Relaxed structures: CoTa on amorphous HfO2

The learned potential PET-MAD made the oxide and the electrode by melting and quenching. DFT then relaxed the atoms toward forces of 0.1 eV/Å.

A periodic stack of oxide and electrode (Co42Hf42O84Ta41), relaxed in r2SCAN:
209
Lattice="10.5 0 0 0 10.5 0 0 0 25.7167" pbc="T T T"
Hf 4.344 0.044 0.044
Hf 7.162 7.434 0.058
Hf 1.287 1.787 0.187
Hf 6.281 4.318 0.208
Hf 2.518 4.9 0.588
O 7.946 5.648 0.812
Hf 0.151 9.013 0.824
Hf 8.044 1.563 0.923
O 9.967 2.473 0.861
O 6.086 2.417 1.1
O 1.576 0.041 1.195
O 0.302 5.18 1.203
O 9.337 10.385 1.531
O 1.697 8.084 1.745
O 1.902 2.953 1.864
O 4.256 9.792 1.926
O 6.96 0.044 2.01
O 6.978 7.738 2.042
O 5.826 4.978 2.126
O 2.649 5.778 2.321
O 9.812 7.857 2.342
O 8.049 3.28 2.362
Hf 10.092 3.602 2.654
Hf 7.539 5.897 2.838
Hf 8.324 9.14 2.93
Hf 2.51 9.528 2.946
O 4.308 1.727 3.014
Hf 0.934 6.516 3.037
Hf 5.876 3.17 3.089
Hf 5.516 0.124 3.408
O 9.417 5.37 3.435
O 1.7 0.721 3.817
Hf 2.616 2.698 3.759
O 1.174 4.256 3.935
O 6.672 1.69 4.24
O 9.638 2.328 4.247
O 1.743 8.124 4.248
O 8.056 7.348 4.338
O 4.274 3.788 4.355
O 6.727 9.393 4.521
O 4.089 9.536 4.452
O 9.44 9.899 4.452
O 6.965 4.486 4.579
Hf 0.24 0.937 5.215
O 0.478 6.251 5.291
Hf 7.928 2.717 5.572
O 5.522 6.596 5.633
O 1.649 2.497 5.66
Hf 8.904 6.167 5.66
Hf 5.093 8.488 5.89
Hf 5.093 4.672 6.004
O 9.362 4.197 6.095
Hf 1.109 4.42 6.135
Hf 8.16 9.364 6.071
O 3.026 5.238 6.187
Hf 1.212 7.958 6.258
O 8.639 0.859 6.371
O 0.869 9.954 6.436
O 6.087 2.908 6.525
O 9.604 7.944 6.516
O 3.282 8.226 6.807
O 6.293 9.701 6.972
Co 6.828 6.582 7.57
Ta 3.118 6.235 7.932
Ta 9.07 4.199 8.205
Ta 8.782 1.17 8.446
Ta 0.661 10.171 8.425
Ta 6.514 2.821 8.458
Ta 9.165 7.446 8.587
Co 0.744 5.531 8.696
Ta 6.661 8.957 8.843
Ta 3.457 9.057 8.823
Ta 0.763 2.673 8.903
Co 4.841 4.741 8.931
Co 1.154 7.822 8.919
Co 3.766 2.72 9.01
Co 2.469 0.857 9.242
Co 4.951 0.71 9.335
Co 5.076 7.158 9.319
Ta 7 5.397 9.745
Ta 2.616 4.822 10.244
Co 9.272 5.509 10.512
Co 2.916 7.268 10.55
Co 1.72 9.425 10.639
Co 0.422 1.203 10.732
Ta 9.35 9.76 10.68
Ta 8.491 2.684 10.797
Ta 6.695 0.435 10.937
Co 2.35 2.557 10.895
Co 4.849 8.884 11.02
Ta 5.428 3.167 11.197
Ta 0.321 7.231 11.256
Ta 3.568 0.523 11.492
Ta 7.511 7.77 11.454
Ta 4.83 6.019 11.724
Ta 0.299 4.082 11.788
Ta 7.646 4.935 12.412
Co 1.888 5.874 12.644
Co 1.04 10.192 12.615
Co 9.496 1.062 12.656
Ta 2.877 8.193 12.812
Ta 3.156 3.648 12.882
Co 7.846 9.943 12.991
Co 1.278 1.978 13.061
Co 9.882 8.66 13.207
Ta 5.41 9.556 13.34
Co 4.862 1.621 13.36
Ta 7.17 1.878 13.453
Co 5.724 7.014 13.669
Ta 9.944 6.175 13.909
Co 3.088 0.158 13.958
Ta 9.581 3.143 14.088
Ta 5.514 4.173 14.183
Co 3.651 5.888 14.25
Ta 7.713 8.096 14.582
Co 7.476 5.352 14.745
Co 1.555 7.057 14.804
Co 3.187 2.251 14.968
Ta 1.24 9.499 14.95
Ta 1.555 4.346 15.188
Co 3.902 8.202 15.2
Co 6.604 0.05 15.261
Ta 9.175 0.321 15.261
Co 0.883 1.618 15.398
Co 9.929 8.232 15.834
Co 5.418 2.152 15.934
Co 7.922 2.447 15.914
Co 5.441 6.221 15.94
Co 9.281 4.692 15.976
Co 4.059 4.115 16.22
Ta 4.038 0.015 16.258
Co 3.027 6.295 16.464
Co 7.96 6.758 16.592
Co 8.039 9.176 16.924
Ta 6.778 4.328 17.049
Co 1.642 0.313 17.081
Ta 10.103 2.838 17.117
Ta 0.091 6.221 17.11
Ta 5.787 8.325 17.125
Ta 2.173 8.282 17.342
Ta 6.912 0.87 17.534
Ta 2.848 2.401 17.669
Co 1.962 4.586 17.749
Co 5.192 2.986 18.232
Ta 4.267 5.417 18.37
O 5.534 7.478 18.945
O 7.376 4.807 18.984
O 9.642 3.148 19.134
O 9.894 6.17 19.094
Hf 7.732 6.825 19.122
O 2.093 8.352 19.323
O 7.473 1.042 19.522
O 3.159 1.722 19.582
Hf 0.568 4.504 19.73
Hf 2.139 10.414 19.728
Hf 7.732 3.084 19.966
O 0.07 9.944 19.961
O 5.591 2.811 20.119
Hf 0.309 7.789 20.174
O 8.823 8.177 20.177
O 4.146 5.359 20.312
O 4.009 9.744 20.402
Hf 5.378 0.754 20.674
Hf 3.585 3.452 20.747
O 6.586 9.459 20.743
Hf 8.614 10.168 20.732
O 6.881 6.652 21.036
Hf 5.187 7.998 21.009
O 1.423 3.231 21.107
O 1.139 6.002 21.062
O 9.243 1.613 21.541
O 1.694 0.392 21.724
O 7.673 3.982 21.769
O 4.212 1.886 22.039
O 0.358 8.284 22.128
O 6.831 1.055 22.176
Hf 0.491 1.968 22.365
O 4.933 6.555 22.57
O 2.798 7.778 22.683
O 8.702 9.608 22.676
O 3.227 4.176 22.764
Hf 6.769 5.688 22.79
O 5.087 9.132 22.766
Hf 2.069 5.894 22.919
Hf 1.732 9.489 23.215
Hf 7.875 2.512 23.325
O 9.81 3.196 23.511
Hf 6.8 9.948 23.538
O 7.278 7.825 23.582
Hf 9.437 7.758 23.572
O 6.088 3.736 23.727
Hf 4.285 2.73 23.909
O 8.48 5.772 23.894
O 0.347 6.034 23.907
O 0.896 0.895 24.08
Hf 4.374 7.664 24.166
O 5.429 0.985 24.365
O 0.531 8.739 24.574
O 7.967 0.863 24.706
O 3.195 9.373 24.691
O 2.937 6.315 24.85
O 1.346 3.738 25.007
O 5.79 6.166 24.963
Hf 9.85 4.585 25.073
O 8.02 3.388 25.249
O 3.221 1.653 25.298
O 5.754 8.963 25.324
O 8.947 8.202 25.511
O 4.229 4.021 25.645

A periodic stack of oxide and electrode (Co42Hf42O84Ta41), relaxed in r2SCAN:
209
Lattice="10.5 0 0 0 10.5 0 0 0 25.6575" pbc="T T T"
Hf 2.642 2.042 0.04
O 6.639 0.865 0.08
O 6.039 4.99 0.068
O 3.917 3.685 0.292
O 1.293 5.989 0.278
O 8.074 3.52 0.67
Hf 6.055 2.953 0.762
Hf 5.559 6.889 1.006
O 1.143 8.495 0.968
Hf 5.136 10.396 0.976
O 9.49 5.628 1.054
O 3.941 8.708 1.077
O 6.536 8.833 1.109
O 1.773 0.666 1.34
O 3.641 6.251 1.295
O 9.148 8.474 1.268
Hf 10.145 3.711 1.567
Hf 10.416 10.165 1.607
O 4.533 1.729 1.715
O 1.782 3.155 1.722
Hf 0.22 6.956 1.986
O 7.14 6.28 2.096
O 10.083 1.788 2.325
O 5.302 4.269 2.342
Hf 3.291 4.523 2.266
O 6.856 2.319 2.789
Hf 7.596 8.47 2.841
O 8.498 10.32 2.804
O 0.653 5.051 3.031
O 5.513 10.195 2.997
Hf 3.643 8.837 3.196
Hf 1.74 1.529 3.257
O 2.029 7.58 3.332
O 5.338 7.668 3.343
Hf 6.952 4.633 3.448
O 8.895 3.812 3.453
O 9.313 7.411 3.54
O 0.674 10.181 3.532
O 3.29 0.289 3.721
Hf 5.079 1.582 3.778
Hf 8.509 1.593 3.777
O 3.25 2.883 3.877
O 3.415 5.395 4.08
O 7.05 6.099 4.742
O 0.497 2.255 4.799
O 5.69 3.653 4.817
Hf 10.471 4.158 4.896
O 7.381 8.713 4.857
O 6.767 1.082 5.084
Hf 2.392 6.769 5.226
O 3.709 8.424 5.252
O 9.211 0.486 5.459
Hf 8.819 7.173 5.503
Hf 5.634 7.49 5.496
O 0.531 7.581 5.547
Hf 0.302 9.643 5.457
Hf 3.798 3.986 5.678
O 4.417 1.804 5.897
O 1.683 4.871 5.888
O 1.991 10.462 5.971
O 9.378 5.359 6.07
O 4.289 6.027 6.272
Ta 6.453 2.584 6.572
Hf 7.576 10.102 6.598
Hf 3.87 10.478 6.599
O 9.26 8.777 6.721
O 5.621 9.355 6.743
Ta 9.833 1.914 6.932
O 7.18 7.196 6.864
Ta 8.518 4.268 7.556
Co 1.37 10.414 7.776
Co 5.412 4.721 7.99
Ta 1.072 4.898 8.001
Co 3.266 6.372 8.076
Co 7.663 1.566 8.313
Ta 0.031 8.573 8.444
Ta 1.566 2.163 8.811
Ta 7.453 7.213 8.763
Co 2.864 8.527 8.825
Co 3.439 0.351 9.027
Ta 4.95 2.383 9.018
Co 9.943 0.604 9.134
Ta 5.61 9.711 9.124
Co 9.561 2.994 9.381
Co 7.982 9.72 9.382
Co 5.098 6.911 9.456
Ta 3.549 4.764 9.915
Ta 9.551 5.707 9.98
Ta 6.728 4.619 10.12
Co 1.204 4.148 10.361
Ta 1.637 7.006 10.36
Ta 1.538 10.146 10.597
Ta 7.173 1.824 10.745
Co 2.847 2.103 10.71
Ta 9.411 8.434 10.941
Co 4.761 0.615 11.049
Co 6.936 7.501 11.062
Co 9.299 0.432 11.329
Co 0.458 2.018 11.418
Ta 4.313 8.195 11.353
Co 9.014 3.505 11.527
Co 5.344 5.801 11.835
Ta 6.911 9.798 11.846
Ta 4.737 3.115 11.923
Co 2.276 3.368 12.549
Co 0.18 7.319 12.531
Ta 0.267 4.902 12.562
Ta 8.169 6.054 12.632
Co 2.214 8.831 12.647
Ta 2.935 5.78 12.722
Co 2.308 0.871 12.797
Co 7.012 3.808 12.854
Co 8.533 1.662 13.104
Co 6.067 1.577 13.23
Ta 10.415 9.958 13.348
Ta 4.51 10.227 13.4
Ta 6.34 7.759 13.778
Co 9.099 3.748 14.088
Ta 0.619 2.099 14.155
Ta 5.242 5.079 14.189
Co 3.831 7.641 14.158
Co 8.891 8.045 14.55
Ta 7.453 10.309 14.57
Ta 3.489 2.879 14.7
Co 1.32 4.501 14.706
Ta 1.324 7.687 14.666
Co 9.947 5.979 14.866
Ta 6.895 2.726 15.303
Ta 2.483 10.339 15.265
Co 9.098 1.488 15.531
Co 5.023 1.062 15.612
Co 3.144 5.747 15.632
Co 5.213 9.087 15.551
Ta 7.612 5.594 15.668
Co 5.352 6.818 15.988
Ta 10.161 9.95 16.155
Ta 9.874 3.757 16.423
Co 3.039 8.074 16.461
Co 0.799 1.702 16.817
Co 2.125 3.778 16.767
Ta 7.434 8.233 16.798
Co 7.167 0.115 16.882
Ta 0.917 6.108 16.911
Ta 4.853 4.441 17.074
Ta 3.385 1.733 17.427
Co 7.556 3.937 17.501
Co 1.872 9.968 17.625
Ta 4.905 9.992 17.634
Co 5.936 2.055 17.814
Ta 8.482 1.779 17.982
O 10.444 6.358 18.644
O 4.609 4.982 18.832
O 7.512 7.725 18.839
Hf 8.306 5.824 19.031
O 2.594 0.812 19.126
Hf 0.928 2.039 19.453
O 4.96 9.383 19.503
O 9.43 1.726 19.822
Hf 5.674 3.706 19.934
O 1.578 3.86 19.899
O 6.957 5.259 20.448
Hf 0.859 5.809 20.425
O 4.114 2.564 20.521
Hf 6.693 8.816 20.45
Hf 4.133 0.522 20.557
O 2.723 6.417 20.579
O 9.391 5.215 20.705
O 8.468 9.796 20.722
O 2.764 9.524 21.233
Hf 8.131 1.252 21.396
O 1.719 1.686 21.43
O 6.954 2.887 21.433
O 6.156 0.235 21.454
O 0.555 7.562 21.585
Hf 2.678 3.486 21.741
O 5.023 7.902 21.824
O 7.688 7.705 21.889
Hf 2.983 7.649 22.032
Hf 8.136 4.489 22.073
Hf 9.554 8.709 22.132
O 4.36 4.544 22.176
O 1.065 4.707 22.174
O 9.245 2.741 22.526
O 10.429 0.039 22.585
O 3.953 0.947 22.593
Hf 2.051 0.098 22.844
O 6.753 5.357 23.349
Hf 6.249 7.404 23.346
O 7.939 0.717 23.41
Hf 5.737 0.853 23.638
O 2.357 6.377 23.674
O 9.356 5.227 23.77
O 2.462 8.887 23.839
O 2.589 3.541 23.904
Hf 9.869 1.542 24.048
O 9.194 8.527 24.011
Hf 4.624 4.585 24.131
Hf 0.919 4.923 24.139
O 6.167 9.347 24.113
O 5.74 2.829 24.267
O 1.359 1.222 24.354
O 4.663 6.821 24.598
O 4.054 0.706 25.064
O 0.097 3.255 25.234
O 7.285 7.232 25.169
Hf 8.047 5.373 25.332
Hf 7.978 9.387 25.27
Hf 2.595 7.521 25.436
O 9.425 0.36 25.63

A periodic stack of oxide and electrode (Co42Hf42O84Ta41), relaxed in r2SCAN:
209
Lattice="10.5 0 0 0 10.5 0 0 0 25.392" pbc="T T T"
O 5.116 4.006 0.137
O 4.294 9.591 0.104
Hf 0.805 0.48 0.328
O 7.35 5.766 0.35
O 9.113 7.797 0.366
O 6.918 9.459 0.399
O 9.216 0.164 0.619
Hf 4.115 5.823 0.553
O 2.725 7.417 0.716
Hf 0.606 7.419 0.94
Hf 7.567 3.879 0.955
Hf 3.499 2.861 1.144
Hf 7.154 7.627 1.063
O 5.062 1.418 1.218
O 1.537 3.434 1.658
O 9.438 3.638 1.662
O 2.199 10.139 1.753
O 5.231 7.281 1.877
Hf 3.768 8.91 1.958
O 3.848 4.648 2.193
O 0.412 1.094 2.29
O 7.23 2.409 2.431
O 0.38 5.979 2.386
Hf 8.875 1.046 2.495
O 0.01 8.503 2.615
O 6.821 4.96 2.754
O 7.831 7.497 2.948
O 3.646 2.241 3.128
O 7.295 10.444 3.098
Hf 5.619 1.307 3.215
Hf 0.328 3.852 3.284
O 2.526 8.14 3.429
O 4.567 10.047 3.362
Hf 1.08 10.031 3.474
Hf 9.665 6.984 3.797
O 9.186 2.525 4.002
Hf 6.141 6.602 3.976
Hf 3.781 4.029 4.136
O 9.36 5.041 4.218
O 9.646 10.474 4.195
Hf 7.631 3.88 4.259
O 1.933 4.834 4.315
O 5.668 3.026 4.493
O 4.311 5.96 4.458
O 0.948 2.476 4.813
O 5.967 8.4 4.845
Hf 2.431 6.797 4.873
Hf 7.672 9.62 4.966
O 2.388 10.47 4.952
O 6.065 0.544 5.258
O 0.531 7.251 5.335
O 6.865 5.434 5.379
O 8.661 7.899 5.399
Hf 4.354 9.675 5.445
Hf 9.656 1.786 5.941
O 3.408 8.044 6.011
Hf 2.249 1.725 6.117
O 7.73 2.738 6.102
O 3.652 3.326 6.149
O 8.591 0.136 6.448
Hf 5.642 2.243 6.557
O 4.045 0.804 6.676
O 0.662 0.995 7.056
Ta 9.896 7.503 7.09
Co 6.712 5.453 7.351
Co 7.434 7.79 7.601
Co 4.042 7.69 7.741
Ta 8.107 3.287 8.068
Ta 3.297 3.798 8.249
Co 0.483 4.445 8.216
Co 9.008 5.729 8.239
Ta 8.637 9.961 8.32
Ta 3.869 0.993 8.75
Co 0.55 9.062 8.78
Ta 5.816 9.188 8.843
Ta 0.874 1.948 8.89
Co 5.575 3.397 8.877
Co 2.612 6.097 8.868
Co 6.464 1.16 9.074
Co 8.992 1.605 9.434
Ta 5.167 6.254 9.435
Co 7.231 4.935 9.596
Ta 0.349 6.906 9.78
Ta 3.109 8.426 9.846
Ta 7.91 7.275 9.933
Co 2.04 0.009 10.075
Co 1.688 4.346 10.187
Ta 9.576 4.298 10.45
Co 10.258 10.46 10.523
Co 2.929 2.321 10.622
Co 4.063 4.557 10.679
Co 7.569 2.862 10.799
Co 4.526 10.464 10.803
Ta 7.465 10.463 10.972
Co 5.621 8.301 11.081
Ta 5.332 2.255 11.278
Co 9.294 8.606 11.343
Co 9.6 1.933 11.671
Ta 2.272 6.238 11.835
Ta 6.616 4.961 11.895
Co 1.039 8.726 11.965
Co 0.861 3.451 12.075
Ta 1.531 1.041 12.231
Co 4.698 6.479 12.279
Ta 9.793 6.3 12.444
Ta 3.492 8.891 12.579
Co 7.407 1.643 12.847
Ta 7.349 8.039 12.79
Ta 3.529 3.816 12.93
Co 5.83 10.268 12.893
Co 3.804 1.202 13.025
Ta 9.397 0.058 13.253
Ta 8.833 3.711 13.51
Co 9.632 8.281 13.84
Ta 1.129 4.603 14.122
Co 7.582 5.897 14.143
Co 1.177 7.16 14.056
Co 0.139 1.996 14.173
Co 5.52 4.873 14.23
Co 5.501 8.012 14.326
Ta 5.657 2.341 14.413
Ta 1.44 9.673 14.482
Ta 3.498 6.582 14.565
Ta 4.252 10.156 14.914
Ta 7.172 10.245 15.065
Co 8.345 1.916 15.189
Ta 2.35 1.967 15.157
Co 7.926 7.978 15.381
Ta 9.494 6.008 15.648
Ta 3.942 4.231 15.968
Ta 7.265 3.971 16.146
Co 10.106 8.689 16.124
Ta 10.204 3.358 16.378
Co 1.544 5.048 16.374
Ta 6.081 6.708 16.371
Ta 10.074 0.499 16.498
Co 3.908 8.289 16.505
Ta 1.544 7.48 16.741
Co 5.598 10.169 17.003
Ta 2.396 10.344 17.018
Ta 4.447 1.793 17.227
Co 3.725 6.12 17.385
Ta 7.463 1.335 17.596
Ta 7.87 8.896 17.59
Co 8.836 4.631 17.965
O 0.849 0.426 18.308
Co 5.435 8.225 18.311
O 1.063 7.195 18.666
Hf 1.519 5.21 18.856
O 3.884 2.49 18.98
O 3.446 5.359 19.109
Hf 0.291 9.047 19.143
O 8.754 8.337 19.343
O 1.081 3.231 19.413
Hf 2.152 1.519 19.612
O 7.537 1.63 19.589
Hf 5.215 6.002 19.705
O 6.089 4.134 19.907
O 9.238 4.572 19.907
Hf 5.554 2.103 20.148
O 4.843 8.051 20.252
O 2.05 9.841 20.347
Hf 7.793 10.173 20.261
O 5.806 0.116 20.708
O 9.802 10.225 20.8
O 7.024 6.322 20.886
O 0.31 7.902 20.894
O 3.692 1.347 21.148
O 1.536 5.248 21.05
Hf 4.053 9.704 21.104
Hf 8.904 7.346 21.194
Hf 0.239 3.668 21.283
Hf 7.636 4.329 21.253
O 1.224 1.857 21.538
O 4.383 5.992 21.691
O 7.437 8.659 21.681
O 6.474 2.692 21.956
O 9.034 2.858 22.059
O 9.186 5.576 22.241
Hf 0.611 9.416 22.21
Hf 5.878 7.237 22.517
Hf 2.651 5.502 22.681
O 3.747 3.676 22.783
O 4.714 8.923 22.834
O 2.046 7.418 22.942
Hf 2.698 1.909 22.977
O 2.46 10.202 22.976
O 6.721 5.074 23.107
O 9.622 8.069 23.084
O 1.186 3.85 23.205
O 10.015 0.154 23.508
O 7.419 0.333 23.628
Hf 5.562 3.445 23.563
O 4.658 1.506 23.721
Hf 8.775 1.946 23.78
O 7.239 7.603 24.049
Hf 8.744 6.075 24.16
O 4.483 6.778 24.191
Hf 3.113 8.538 24.176
Hf 8.59 9.352 24.352
O 8.911 4.056 24.589
O 10.417 2.143 24.911
O 7.029 2.394 24.925
Hf 5.789 0.467 24.962
O 0.144 5.963 24.978
O 1.095 9.066 25.017
O 2.387 1.79 25.089
O 2.616 4.806 25.095
Hf 0.616 3.992 25.271

A periodic stack of oxide and electrode (Co42Hf42O84Ta41), relaxed in r2SCAN:
209
Lattice="10.5 0 0 0 10.5 0 0 0 25.3373" pbc="T T T"
Hf 8.571 4.487 0.071
Hf 3.25 9.022 0.112
Hf 5.694 1.774 0.248
Hf 8.374 9.418 0.233
O 2.003 0.171 0.495
Hf 5.612 6.565 0.585
O 9.976 8.264 0.555
O 4.519 0.14 1.003
O 1.381 2.761 0.961
O 7.087 0.355 1.062
O 4.067 2.821 1.184
O 1.995 5.33 1.235
O 6.911 8.225 1.205
O 7.281 5.483 1.328
O 9.97 5.452 1.426
O 1.813 7.888 1.379
O 9.237 3.037 1.55
O 4.266 7.951 1.635
O 9.525 10.468 1.784
O 6.531 2.592 2.026
O 4.601 5.551 2.181
Hf 3.02 1.086 2.364
Hf 8.289 1.435 2.434
Hf 0.651 3.989 2.409
Hf 0.282 8.864 2.488
Hf 5.776 9.47 2.454
Hf 2.841 6.675 2.759
Hf 5.228 3.816 2.966
O 1.497 10.441 2.992
Hf 8.391 5.791 3.082
O 9.316 7.566 3.171
O 4.041 10.137 3.438
O 1.489 2.348 3.534
O 6.986 0.233 3.576
O 3.981 2.385 3.685
O 2.063 4.906 3.767
O 6.719 4.92 3.823
O 9.654 4.448 3.948
O 1.401 7.566 3.904
O 5.739 8.219 4.012
O 9.163 1.638 4.332
O 10.066 9.605 4.33
Hf 0.637 0.716 4.72
O 3.689 7.013 4.803
O 7.814 6.753 4.927
Hf 2.682 3.362 5.042
O 4.608 4.479 4.99
Hf 5.808 6.403 5.186
Hf 9.314 7.999 5.243
Hf 4.102 9.1 5.266
Hf 7.256 0.614 5.542
O 2.23 10.118 5.525
O 7.193 2.733 5.605
Hf 9.194 3.361 5.686
O 5.387 0.051 5.823
O 0.732 2.589 5.816
Hf 1.927 6.481 5.918
O 10.376 6.46 6.036
O 8.219 9.459 6.137
O 3.877 2.273 6.363
O 2.355 4.668 6.629
O 5.503 7.905 6.614
Hf 5.56 3.509 6.659
O 6.432 5.33 6.874
Ta 1.74 9.877 7.467
Ta 4.6 0.697 7.63
Co 7.635 2.15 7.635
Ta 0.485 2 7.767
Ta 9.053 10.169 7.853
Co 3.334 3.05 8.128
Ta 10.015 6.33 8.063
Co 2.034 7.407 8.25
Co 9.592 3.929 8.297
Ta 6.01 8.137 8.501
Ta 7.36 4.872 8.706
Co 0.025 8.604 8.828
Ta 1.741 4.932 9.023
Co 6.994 10.481 9.117
Co 4.645 4.954 9.222
Ta 5.653 2.377 9.521
Co 8.266 7.425 9.494
Ta 2.623 1.177 9.619
Co 3.999 7.33 9.578
Co 0.315 0.379 9.666
Ta 8.661 2.017 9.729
Co 4.654 9.927 9.721
Co 2.415 9.155 9.792
Co 0.623 2.852 10.134
Co 3.092 3.323 10.604
Ta 9.036 9.63 10.727
Ta 9.375 5.006 10.828
Ta 0.763 7.141 10.765
Ta 6.386 6.27 11.01
Co 6.629 9.004 11.164
Co 5.15 3.914 11.401
Co 7.113 0.926 11.512
Ta 3.479 5.802 11.463
Ta 4.319 1.116 11.794
Ta 1.572 9.884 11.825
Ta 7.374 3.419 11.949
Co 8.707 7.414 11.895
Ta 4.359 8.431 11.936
Ta 1.259 4.321 12.05
Ta 9.909 1.7 12.224
Co 1.924 1.756 12.43
Co 10.431 8.642 12.859
Co 3.503 3.55 13.031
Co 2.217 7.412 12.986
Co 8.381 9.826 13.082
Co 7.841 5.543 13.17
Co 5.625 2.458 13.38
Co 5.454 5.102 13.409
Co 9.387 3.814 13.568
Ta 6.86 7.694 13.611
Ta 5.879 10.35 13.644
Ta 10.398 6.236 13.72
Co 3.145 9.846 13.72
Co 7.948 1.537 13.839
Ta 0.596 0.16 14.449
Ta 2.887 5.399 14.51
Ta 3.379 1.58 14.71
Ta 0.954 3.184 14.689
Ta 4.261 7.853 14.865
Co 9.148 8.332 14.858
Co 1.228 8.32 15.004
Ta 7.303 3.678 15.085
Co 4.649 3.747 15.378
Co 6.125 5.988 15.414
Co 7.825 10.211 15.444
Co 5.999 1.573 15.53
Co 8.702 5.796 15.493
Co 9.466 1.897 15.646
Co 5.233 9.806 15.978
Co 0.665 5.146 16.062
Co 2.436 6.711 16.471
Ta 7.014 7.996 16.548
Ta 2.77 9.597 16.547
Co 10.006 9.912 16.498
Ta 10.294 7.207 16.79
Ta 1.317 1.481 16.899
Ta 9.434 3.795 17.08
Ta 2.792 3.931 17.236
Ta 7.612 1.315 17.253
Ta 4.4 1.482 17.324
Ta 4.616 6.069 17.294
Co 7.542 5.811 17.538
Ta 6 3.67 17.626
O 2.718 9.022 18.549
Hf 0.662 9.533 18.662
O 0.269 7.473 18.768
O 9.225 3.11 19.07
O 4.249 0.643 19.199
O 0.893 1.131 19.161
O 2.668 4.178 19.289
O 4.588 6.583 19.345
O 6.221 8.711 19.27
O 7.585 0.917 19.388
O 8.468 5.67 19.411
O 6.423 3.711 19.588
Hf 2.64 2.13 19.712
Hf 6.627 6.735 19.779
O 9.542 9.831 19.822
Hf 4.168 9.202 19.944
Hf 9.563 1.363 20.1
Hf 5.749 1.822 20.116
Hf 10.152 6.69 20.49
Hf 3.127 5.753 20.58
Hf 7.586 9.563 20.587
Hf 8.1 4.088 20.685
O 8.348 7.665 20.899
O 1.187 5.468 21.136
O 2.749 10.433 21.115
O 4.111 2.304 21.198
O 3.112 7.837 21.172
O 5.689 10.406 21.25
O 1.558 2.619 21.427
O 9.411 2.747 21.643
O 6.757 5.494 21.572
O 0.282 8.093 21.741
O 8.419 0.448 21.81
O 6.19 8.023 21.843
O 9.312 5.321 21.93
O 6.793 2.89 21.997
O 4.064 4.964 22.03
Hf 1.858 8.995 22.406
Hf 0.524 3.982 22.554
Hf 3.026 1.431 22.688
Hf 7.92 6.796 22.866
Hf 5.569 4.318 23.141
O 1.208 0.314 23.225
Hf 5.722 9.39 23.215
Hf 8.155 1.817 23.269
O 3.745 10.091 23.55
O 7.702 8.616 23.816
O 6.475 0.661 23.922
O 4.408 2.621 23.926
O 1.837 2.655 23.868
O 1.401 5.122 24.049
O 9.693 3.177 24.088
O 6.768 5.747 24.131
O 1.937 7.998 24.185
O 9.338 6.127 24.354
O 9.235 0.575 24.546
O 4.936 8.075 24.568
O 7.06 3.144 24.673
O 4.468 5.133 24.827
Hf 0.606 1.302 24.928
Hf 2.859 3.923 25.18
Hf 0.668 6.628 25.299
